Relaxed structures: amorphous As25Te57Se18

A learned potential made each cell by melting and quenching, and DFT then relaxed it at 0 K.

A cell of the glass, with its volume free (As24Se18Te56), relaxed in r2SCAN+rVV10:
98
Lattice="14.8571 0 0 0 14.8571 0 0 0 14.8571" pbc="T T T"
Te 11.92 1.742 0.201
Te 9.289 13.952 0.312
Te 7.041 4.973 0.649
Te 5.839 8.867 0.648
As 8.603 11.376 0.668
Te 12.873 7.728 1.013
As 14.152 10.045 1.194
As 10.513 8.87 1.311
Te 14.835 4.483 1.389
Te 2.266 11.893 1.37
Te 1.835 9.189 1.485
Te 8.321 2.667 1.576
Te 5.402 12.722 1.752
Se 3.881 3.405 1.854
As 4.132 1.01 1.987
Se 1.817 0.327 2.139
Te 11.406 11.212 2.238
As 13.076 1.429 2.574
Te 7.804 14.055 2.641
Te 6.759 6.183 3.179
Te 3.52 6.48 3.309
Te 0.682 6.332 3.398
Te 12.352 3.763 3.625
Se 11.487 14.834 3.621
Te 7.815 9.902 3.788
Te 9.589 3.405 3.877
As 3.686 3.949 4.153
Te 5.135 10.256 4.219
Te 13.071 10.195 4.262
As 1.918 0.305 4.623
Se 4.232 0.805 4.661
Te 6.253 4.144 4.952
As 10.674 8.227 5.04
Te 9.454 11.807 5.084
Te 13.185 13.564 5.11
Te 2.413 12.624 5.342
Se 1.989 8.968 5.673
Te 12.755 6.811 5.865
Te 14.824 3.795 6.227
Se 8.871 7.045 6.246
Te 8.564 0.72 6.484
Te 5.606 8.556 6.5
As 11.044 10.189 6.514
As 14.833 9.773 6.667
Se 5.962 12.621 6.746
Se 0.528 12.192 7.043
As 10.12 5.161 7.14
As 12.626 2.774 7.246
Te 13.308 0.242 7.504
Te 3.332 4.779 7.467
As 8.222 13.196 7.494
As 3.15 8.553 7.789
Te 5.775 1.386 8.049
Se 11.937 6.325 8.235
As 5.927 10.741 8.201
Te 9.098 9.385 8.398
As 0.888 4.774 8.523
Se 3.507 10.787 8.649
Te 1.647 0.659 8.757
Te 11.092 13.254 8.949
Te 8.284 4.493 8.961
Te 0.331 8.479 8.963
Te 6.616 7.132 9.262
As 7.319 14.672 9.431
Te 9.705 2.018 9.489
Te 4.841 5.037 9.782
Te 13.048 2.809 9.851
Te 12.757 9.722 9.941
As 0.802 2.788 10.015
Te 3.919 1.449 10.177
Te 9.968 11.084 10.455
Se 14.297 11.719 10.54
Se 5.807 13.218 10.615
As 13.003 13.719 10.739
Se 10.283 6.546 10.914
Te 2.182 6.382 11.167
Te 4.884 9.251 11.296
Te 9.884 2.691 12.233
As 8.91 5.199 12.325
Se 13.447 5.575 12.362
Te 2.821 3.978 12.637
Te 2.529 9.75 12.605
Se 11.586 13.273 12.668
Te 7.255 13.986 12.679
As 11.68 7.193 12.838
As 0.309 7.082 12.953
Te 6.396 7.672 13.091
Te 0.482 14.388 13.205
Te 6.301 1.698 13.282
Te 3.053 12.282 13.454
Te 14.193 2.144 13.589
Se 14.086 10.782 13.72
Te 3.673 1.152 14.025
Se 9.867 9.958 14.059
Se 10.198 5.954 14.289
As 13.342 13.001 14.327
As 6.255 11.329 14.536
Te 1.917 5.763 14.688

A cell of the glass, with its volume free (As26Se18Te58), relaxed in r2SCAN+rVV10:
102
Lattice="14.9592 0 0 0 14.9592 0 0 0 14.9592" pbc="T T T"
As 13.29 3.668 0.009
Se 12.586 14.692 0.045
Se 11.325 5.086 0.21
Te 2.298 3.568 0.285
Te 9.405 8.366 0.283
Te 12.187 8.094 0.388
Se 8.267 13.846 0.358
Se 9.363 2.216 0.645
Te 0.741 9.383 0.567
Te 0.952 12.264 0.922
Se 4.963 7.951 1.093
Te 6.58 4.467 1.21
Te 1 0.343 1.516
As 3.652 14.032 1.562
As 4.26 5.722 1.741
Te 5.395 11.835 1.758
As 8.602 0.491 2.215
Se 5.115 0.97 2.199
As 8.576 10.954 2.325
As 8.374 7.241 2.501
As 10.9 4.708 2.637
Te 11.215 11.131 2.904
Se 10.824 0.122 3.031
Te 3.322 9.612 3.388
Te 13.319 5.056 3.541
As 10.626 7.013 3.525
Te 14.153 8.803 3.478
Te 6.998 3.296 3.65
Se 7.61 9.224 3.703
Te 13.959 2.408 3.777
Se 1.567 7.731 3.888
Te 14.824 11.958 3.865
As 3.278 13.646 4.011
Te 1.795 3.673 4.136
As 8.119 12.741 4.09
Se 0.967 14.374 4.268
Te 4.029 5.656 4.391
As 4.247 0.933 4.455
As 10.563 13.166 4.478
Te 7.218 5.606 5.228
Te 10.008 5.609 5.676
Te 6.369 0.171 5.886
Te 3.62 10.836 5.882
Te 7.958 11.101 6.183
Se 11.066 1.616 6.326
As 13.376 1.652 6.35
Te 13.194 8.029 6.322
Te 10.791 9.705 6.306
Te 1.022 5.201 6.42
As 0.41 9.644 6.813
Te 14.307 11.97 6.774
As 3.761 8.503 7.064
Se 4.427 3.02 7.289
Te 3.038 14.411 7.465
Te 13.778 3.964 7.687
Te 6.291 8.372 7.871
As 5.164 0.884 8.128
As 5.506 5.823 8.282
Te 9.658 8.13 8.367
Te 7.913 12.828 8.405
As 1.377 1.109 8.602
As 2.476 3.341 8.649
Te 10.801 2.958 8.874
Se 7.493 4.805 9.135
Te 12.501 7.17 9.18
Te 13.549 14.743 9.222
Se 3.153 9.264 9.255
As 0.728 9.395 9.287
Te 11.385 13.083 9.299
Te 8.866 1.148 9.628
Te 0.346 6.82 9.557
Te 5.573 11.947 9.609
Te 12.577 10.309 10.015
Se 2.724 1.713 10.48
Te 3.987 6.122 10.47
Te 0.766 12.979 10.507
Te 9.786 9.938 10.674
Te 6.496 9.712 11.162
As 7.206 4.351 11.498
Te 10.018 14.311 11.473
Se 4.86 3.961 11.595
Te 10.223 6.635 11.575
Se 2.934 11.739 11.612
Te 10.816 3.967 11.659
Te 5.799 14.376 11.904
Te 14.31 1.401 12.133
As 13.19 8.976 12.47
Te 7.41 6.758 12.635
Te 14.011 4.654 12.657
Te 0.828 8.932 12.729
Te 14.2 13.592 12.981
As 3.831 13.216 13.247
Te 10.319 11.635 13.304
Se 6.89 10.851 13.457
Te 1.623 5.738 13.614
Te 4.573 7.081 13.643
Te 5.852 1.56 13.734
Te 1.817 1.213 13.835
As 12.157 1.681 13.787
As 8.392 0.774 13.868
Te 12.73 10.833 14.337
As 4.639 11.038 14.31

A cell of the glass, with its volume free (As24Se18Te56), relaxed in r2SCAN+rVV10:
98
Lattice="14.7429 0 0 0 14.7429 0 0 0 14.7429" pbc="T T T"
As 3.994 0.889 0.491
Te 4.382 5.529 0.547
Te 8.256 14.712 0.57
As 12.134 5.649 0.796
Te 7.189 2.625 1.066
Te 12.348 9.819 1.052
Te 3.726 11.526 1.102
As 1.801 5.539 2.208
Se 10.36 8.751 2.288
Se 13.558 13.65 2.344
As 14.557 4.049 2.368
Te 7.999 6.043 2.379
As 0.952 1.815 2.519
As 8.915 10.677 2.617
As 0.729 12.193 2.582
Te 10.579 0.665 2.664
Te 9.21 3.484 2.825
Te 0.501 7.774 2.81
Te 6.937 13.657 2.768
Se 2.669 13.701 2.994
Se 7.06 9.244 3.27
Se 3.096 2.602 3.385
Te 5.416 5.775 3.435
Te 3.439 9.35 3.535
As 8.923 14.234 4.446
As 2.497 4.713 4.48
As 5.549 10.61 4.636
Te 12.152 2.152 4.679
Se 0.09 4.227 4.777
Te 10.032 11.84 4.798
As 13.159 13.395 4.79
Se 0.076 11.632 4.854
Te 12.722 6.76 5.224
Te 1.827 7.956 5.371
Te 10.002 5.757 5.458
Te 2.821 14.594 5.541
Te 14.531 0.827 5.585
Te 6.195 2.961 6.067
Te 6.804 5.643 6.091
As 9.16 8.167 6.121
Te 11.661 9.155 6.056
Te 3.281 12.099 6.676
Se 6.059 9.555 6.802
Te 9.37 1.897 6.895
Se 6.611 13.991 6.918
Se 2.595 3.354 7.421
As 0.28 3.87 7.728
Te 14.568 10.148 7.826
Te 13.216 12.654 8.022
Te 3.945 9.011 8.215
Te 11.704 1.262 8.307
Te 2.394 0.914 8.432
As 5.479 12.443 8.376
Te 0.179 6.392 8.51
Se 8.766 8.298 8.504
As 7.834 0.532 8.594
Te 10.692 11.669 8.665
Te 6.033 2.437 8.891
Te 8.672 4.433 9.162
Te 11.274 5.558 9.247
Te 4.574 6.48 9.189
As 11.03 8.196 9.273
Te 1.744 12.688 9.614
As 14.472 3.069 10.038
Te 7.76 11.926 10.232
Te 4.287 13.909 10.325
Te 14.097 9.23 10.396
Te 10.702 1.806 10.888
As 14.2 5.444 10.869
Te 2.092 2.811 11.147
As 11.597 11.371 11.151
Se 1.708 8.651 11.26
Te 13.155 0.551 11.701
Te 6.617 0.821 11.748
Te 7.788 4.88 11.835
Te 10.523 9.053 11.811
As 1.733 5.346 11.905
Te 4.601 6.999 11.888
As 6.973 8.234 11.932
Te 5.973 10.738 11.926
Te 1.13 13.753 12.243
Te 9.818 13.077 12.27
As 2.521 10.646 12.431
As 10.341 4.7 12.574
Te 5.031 2.484 13.311
Se 0.45 11.555 13.353
Te 12.15 13.86 13.848
Se 10.481 2.702 13.912
Te 13 3.676 13.9
Te 4.905 13.42 14.045
Se 0.812 5.159 14.101
Se 7.114 8.282 14.33
Se 3.526 9.453 14.277
Se 10.141 6.36 14.367
As 6.899 5.882 14.643
Te 9.093 11.738 14.632
Te 1.494 1.52 14.687
Te 13.837 7.517 14.666

A cell of the glass, with its volume free (As26Se18Te58), relaxed in r2SCAN+rVV10:
102
Lattice="15.0684 0 0 0 15.0684 0 0 0 15.0684" pbc="T T T"
Te 5.162 5.64 0.343
Se 9.673 9.146 0.433
Te 1.165 12.356 0.449
Te 7.079 11.81 0.709
Se 9.65 0.16 0.881
Te 8.181 3.838 0.856
Te 13.548 13.076 0.913
As 5.859 0.351 0.991
Te 6.239 7.809 1.711
Te 1.143 9.807 1.68
Te 11.478 4.54 2.108
As 9.218 5.871 2.187
Te 4.201 2.239 2.252
Te 10.405 12.393 2.332
As 7.914 14.641 2.288
Te 13.231 6.878 2.373
Te 14.99 3.663 2.69
Te 1.069 0.639 3.024
Te 13.825 9.799 3.003
Te 2.477 4.572 3.178
Te 13.468 0.03 3.428
Te 2.09 13.155 3.445
As 10.356 10.071 3.612
Te 7.774 1.927 3.737
Se 7.95 10.109 3.943
Te 6.017 6.179 4.087
As 8.418 5.16 4.409
Se 4.652 10.482 4.817
As 5.178 12.873 4.766
Te 2.076 7.962 5.011
Te 10.057 1.085 5.106
Te 13.495 6.759 5.151
Te 12.005 4.378 5.37
Se 9.55 7.104 5.458
As 2.372 10.49 5.595
As 7.635 8.523 5.734
Se 10.555 11.432 5.658
Te 13.064 12.043 5.807
Se 3.206 13.753 5.791
Te 14.322 1 6.007
As 2.118 2.882 6.227
Se 4.523 3.224 6.397
As 6.549 0.268 6.647
Te 4.127 7.052 6.722
Se 6.702 12.936 6.664
Se 0.929 4.887 7.052
As 8.854 0.714 7.428
Te 8.388 3.307 7.464
Te 13.976 9.498 7.494
Se 0.287 13.147 7.639
Te 12.346 0.469 7.839
Te 9.46 9.087 7.826
As 2.812 10.559 8.062
Te 12.13 4.519 8.164
Se 6.733 5.995 8.199
As 13.001 13.004 8.259
Te 2.159 1.454 8.525
As 14.579 3.536 8.455
As 4.518 2.622 8.757
Se 5.943 0.66 8.949
Te 2.78 8.038 8.918
As 0.531 11.054 8.905
Te 9.305 11.559 9.096
As 7.286 8.026 9.176
Te 14.654 7.664 9.559
Se 5.518 10.416 9.922
As 4.753 12.697 9.885
Te 8.056 3.834 10.145
Te 11.912 7.494 10.383
As 14.72 4.735 10.658
Te 2.267 4.542 10.91
As 7.569 11.087 11.139
Te 9.471 1.638 11.161
Se 6.69 13.329 11.282
Te 1.032 13.89 11.291
Te 8.66 7.628 11.357
Te 12.005 10.005 11.554
Se 4.184 1.027 11.703
Te 13.853 2.364 11.69
Te 2.253 10.358 12.009
As 3.277 12.744 11.971
Te 11.498 13.448 12.081
As 1.816 1.096 12.303
Te 2.74 6.874 12.313
Te 11.338 2.93 12.705
As 6.425 6.555 12.777
As 4.993 2.661 13.286
Te 8.625 5.319 13.591
Te 9.018 12.632 13.653
Te 6.472 9.037 13.848
Te 13.568 9.285 13.767
Te 14.335 5.885 14.041
Te 12.763 14.884 14.031
Se 6.857 1.385 14.142
Te 3.765 9.733 14.247
Se 2.135 0.36 14.579
Te 11.753 7.395 14.648
As 3.029 2.573 14.994
Te 14.554 3.279 14.988
Te 2.443 6.094 14.973
As 10.776 11.185 15.006
Te 4.865 13.216 15.033

A cell of the glass, with its volume free (As24Se18Te56), relaxed in r2SCAN+rVV10:
98
Lattice="14.8348 0 0 0 14.8348 0 0 0 14.8348" pbc="T T T"
Te 5.914 9.667 0.232
As 3.607 11.078 0.418
Te 13.753 6.125 0.621
Te 10.719 12.141 0.997
Te 8.052 2.829 1.145
Te 2.282 2.899 1.144
Te 1.516 13.57 1.274
As 1.167 8.233 1.625
Te 14.434 3.213 1.726
Se 11.872 10.053 2.004
Te 5.364 13.929 2.104
Se 2.759 10.03 2.406
Te 12.268 14.596 2.36
Te 11.28 3.472 2.47
Te 7.639 8.881 2.799
Te 12.892 7.167 2.977
Te 2.232 6.286 3.124
As 10.535 5.906 3.248
As 3.07 14.587 3.174
Te 7.314 4.421 3.361
Se 8.604 12.067 3.456
Te 14.455 1.029 3.572
As 4.939 3.26 3.711
Te 5.697 7.286 3.89
Te 0.348 11.493 3.957
As 6.715 14.715 4.251
As 11.605 10.041 4.408
As 10.7 12.364 4.626
Te 9.717 1.353 4.757
Te 0.166 5.478 4.851
Te 2.793 12.542 4.93
As 11.833 2.886 5.006
Te 9.522 8.541 5.044
Te 4.334 9.43 5.14
Se 5.219 1.44 5.296
Se 4.198 4.64 5.559
As 7.654 11.184 5.577
Te 10.862 5.244 5.761
Te 1.959 3.433 5.879
Te 5.938 13.169 6.237
As 0.489 8.606 6.395
Te 14.038 12.304 6.478
As 0.81 14.466 6.553
Se 9.631 11.974 6.768
Te 7.802 4.075 7.216
Te 9.876 0.295 7.361
Se 13.137 8.143 7.38
Se 14.107 1.281 7.513
Te 6.758 6.678 7.728
Te 2.045 6.899 7.677
Te 5.392 9.619 7.679
Te 1.176 10.684 7.947
Te 11.275 2.545 8.275
Te 5.819 2.497 8.424
Te 13.754 4.888 8.858
As 1.453 13.799 8.928
Se 3.483 0.235 8.997
Se 10.358 6.216 9.157
Te 3.222 8.738 9.341
As 9.43 4.038 9.496
As 13.575 8.83 9.634
Te 12.852 13.296 9.61
As 14.495 0.538 9.793
Se 11.384 9.815 9.831
Te 1.141 3.618 9.867
Te 7.869 10.962 10.093
Te 8.733 13.543 10.091
Te 8.103 7.073 10.231
Te 5.146 11.539 10.51
As 4.208 5.129 10.937
As 13.219 6.64 10.889
Te 6.093 3.283 11.022
As 3.208 0.377 11.485
Te 11.37 2.837 11.686
Se 0.597 6.862 11.818
Te 14.075 11.883 11.82
Se 2.468 13.008 11.863
As 11.651 10.836 12.009
Te 5.351 7.189 12.173
As 0.72 4.499 12.317
Te 5.667 0.132 12.527
Te 9.803 13.761 12.694
Te 9.135 1.606 12.782
Se 3.044 4.255 12.9
As 5.148 12.458 13
Te 9.61 8.053 13.088
Te 12.373 8.757 13.492
As 2.298 9.702 13.518
Se 14.628 0.983 13.59
Se 11.935 4.449 13.674
Te 7.503 11.845 14.125
Te 9.619 5.5 14.231
Se 0.14 10.314 14.309
As 2.037 0.721 14.419
Te 5.79 3.449 14.509
Te 13.186 13.853 14.627
Te 6.253 6.233 14.682
Se 2.586 7.581 14.657

A cell of the glass, with its volume free (As26Se18Te58), relaxed in r2SCAN+rVV10:
102
Lattice="14.9534 0 0 0 14.9534 0 0 0 14.9534" pbc="T T T"
Se 11.763 0.463 0.055
Te 3.681 7.851 0.192
As 10.301 9.514 0.247
As 5.933 9.232 0.335
Te 0.919 11.17 0.387
Te 1.399 4.419 0.505
Te 6.909 4.5 0.691
Te 12.001 11.444 0.714
Te 2.648 14.886 0.794
Te 7.677 7.16 0.946
Te 8.661 14.569 0.978
Se 12.223 4.238 1.054
As 4.49 1.522 1.826
As 2.577 9.671 1.806
Te 4.549 11.434 1.798
As 13.742 2.634 2.01
Se 13.944 13.927 2.309
As 12.196 0.664 2.394
Se 8.444 1.744 2.387
Te 13.612 8.051 2.42
As 1.171 6.312 2.525
As 9.54 9.413 2.631
Te 2.586 2.728 3.215
Te 11.131 7.487 3.444
Se 3.451 6.374 3.508
Te 7.828 12.522 3.544
Te 10.515 11.709 3.598
Te 5.128 14.756 3.679
Te 9.14 4.651 3.974
Te 5.302 9.507 3.982
Se 14.112 11.034 4.153
Te 0.628 14.547 4.222
Te 13.057 3.851 4.271
As 4.395 4.287 4.3
Te 7.461 6.881 4.312
As 7.763 0.677 4.551
Te 0.474 5.153 4.781
Se 2.652 11.371 4.985
Te 14.85 8.736 5.123
Se 10.393 0.399 5.404
As 7.01 10.835 5.467
Te 7.591 3.092 5.704
As 0.419 12.339 5.724
As 5.324 12.415 6.406
Te 3.094 14.941 6.369
Te 4.213 7.894 6.482
Se 3.581 4.236 6.621
Se 9.956 9.353 6.596
As 13.181 1.192 6.669
As 2.365 9.855 6.829
Se 7.46 6.502 6.916
As 10.376 13.521 6.872
Te 4.695 2.055 7.333
As 11.944 8.127 7.262
Te 12.942 13.623 7.427
Te 6.905 14.253 7.407
Te 10.986 2.363 7.816
As 8 8.684 7.868
Te 13.539 4.923 8.077
Te 0.147 1.899 8.36
Te 12.411 10.376 8.528
Te 4.171 11.272 8.512
Te 1.494 14.43 8.628
Te 0.768 6.461 8.794
Te 11.036 6.533 9.157
Te 4.781 8.211 9.226
Te 9.395 14.816 9.161
Te 5.471 5.404 9.708
Te 14.93 10.314 9.757
Se 9.016 8.055 9.939
Se 9.264 12.366 10.16
Te 12.138 3.044 10.271
As 14.514 7.883 10.638
Te 3.604 1.308 10.933
Te 2.902 4.297 10.925
Se 12.821 13.487 11.074
Te 4.744 13.514 11.223
Te 8.962 4.882 11.651
Te 10.718 1.033 11.808
Te 6.191 2.06 11.76
Se 0.397 3.534 11.758
Te 3.1 9.966 11.769
As 6.634 6.234 11.96
Se 11.285 10.153 11.951
As 10.727 12.494 12.075
Se 1.206 13.263 12.107
As 6.907 14.512 12.246
Te 1.459 7.863 12.518
Te 6.585 10.119 12.871
As 13.993 13.322 13.181
Te 13.456 10.48 13.344
Te 8.951 2.676 13.372
As 14.801 5.272 13.376
As 2.689 11.981 13.534
As 12.546 4.13 13.644
Te 5.045 4.918 13.597
Te 2.013 1.656 13.686
Te 11.147 6.49 13.683
Te 13.898 1.372 13.758
Te 8.436 11.306 14.541
Se 13.225 7.617 14.673
Te 6.146 14.246 14.778
